Relaxed structures: Pd(111) on ZrO2(210) (polar orthorhombic hafnia structure)

The metal film is strained to fit the substrate, and the learned potential PET-MAD placed it. DFT then relaxed the substrate's upper half and the film's two nearest planes, with the rest of the film rigid.

The substrate's slab alone (32 O and 16 Zr atoms), relaxed in r2SCAN+rVV10:
48
Lattice="0 5.0843 0 -11.4129 0 0 0 0 28.2621" pbc="T T F"
O -1.14 0.905 5.537
O -6.975 1.186 5.5
Zr -5.427 0.148 6.143
O -3.834 1.357 6.306
Zr -11.19 2.089 6.309
O -9.582 0.937 6.485
O -3.708 3.948 6.546
O -9.53 3.463 6.622
Zr -7.883 2.297 6.917
O -6.193 3.498 6.89
Zr -2.205 0.109 7.046
O -0.918 3.475 7.254
O -5.745 0.954 7.963
O -0.275 0.999 8.043
Zr -4.341 2.63 7.973
Zr -9.827 4.919 8.22
O -8.247 1.211 8.626
O -2.832 1.285 8.72
O -8.144 3.771 8.846
O -2.765 3.809 9.026
Zr -1.084 2.549 9.271
O -10.61 3.28 9.332
Zr -6.64 0.007 9.559
O -5.507 3.253 9.575
O -10.098 0.754 10.287
Zr -8.906 2.48 10.34
Zr -2.984 0.078 10.595
O -4.902 0.753 10.562
O -1.333 1.314 10.899
O -7.379 1.206 11.067
O -1.276 3.873 11.183
O -7.277 3.732 11.284
Zr -5.676 2.395 11.679
O -3.824 3.588 11.843
O -9.779 3.515 11.924
Zr -11.181 0.106 11.955
O -3.202 0.995 12.627
Zr -1.909 2.693 12.857
O -9.332 0.975 12.969
Zr -7.628 4.842 12.971
O -5.994 0.941 13.276
O -0.407 1.435 13.368
O -5.928 3.501 13.414
O -0.264 3.927 13.601
Zr -4.329 4.671 13.564
Zr -10.09 2.708 13.743
O -2.96 3.502 14.357
O -8.55 3.749 14.394

The strained film alone (32 Pd atoms), relaxed in r2SCAN+rVV10:
32
Lattice="0 5.0843 0 -11.4129 0 0 0 0 28.2621" pbc="T T F"
Pd -9.979 1.954 16.903
Pd -7.126 1.954 16.903
Pd -4.273 1.954 16.903
Pd -1.42 1.954 16.903
Pd -11.406 4.496 16.903
Pd -8.553 4.496 16.903
Pd -5.7 4.496 16.903
Pd -2.846 4.496 16.903
Pd -11.405 1.045 19.029
Pd -8.552 1.045 19.029
Pd -5.699 1.045 19.029
Pd -2.846 1.045 19.029
Pd -9.979 3.587 19.029
Pd -7.125 3.587 19.029
Pd -4.272 3.587 19.029
Pd -1.419 3.587 19.029
Pd -9.978 0.144 21.117
Pd -7.125 0.144 21.117
Pd -4.272 0.144 21.117
Pd -1.418 0.144 21.117
Pd -11.405 2.686 21.117
Pd -8.552 2.686 21.117
Pd -5.698 2.686 21.117
Pd -2.845 2.686 21.117
Pd -9.978 1.839 23.363
Pd -7.125 1.839 23.363
Pd -4.272 1.839 23.363
Pd -1.418 1.839 23.363
Pd -11.405 4.381 23.363
Pd -8.551 4.381 23.363
Pd -5.698 4.381 23.363
Pd -2.845 4.381 23.363
